Relaxed structures from a DFT study of gaseous MoOF2; name: difluorooxomolybdenum

They can include metastable forms and fragments. An ion may have rearranged or come apart. Learned potentials proposed many of the starting structures.

The cation of MoOF2 (2 F, 1 Mo and 1 O atoms, charge +1, doublet), relaxed in ωB97X-D3(BJ):
4
pbc="F F F"
Mo 0.311 0.01 0.194
O 0.655 -0.885 -1.103
F -0.053 1.69 -0.295
F -0.913 -0.814 1.203

The anion of MoOF2 (2 F, 1 Mo and 1 O atoms, charge -1, doublet), relaxed in ωB97X-D3(BJ):
4
pbc="F F F"
Mo 0.045 -0.058 -0.071
O 0.783 -1.012 -1.239
F -0.003 1.871 -0.177
F -0.826 -0.801 1.486
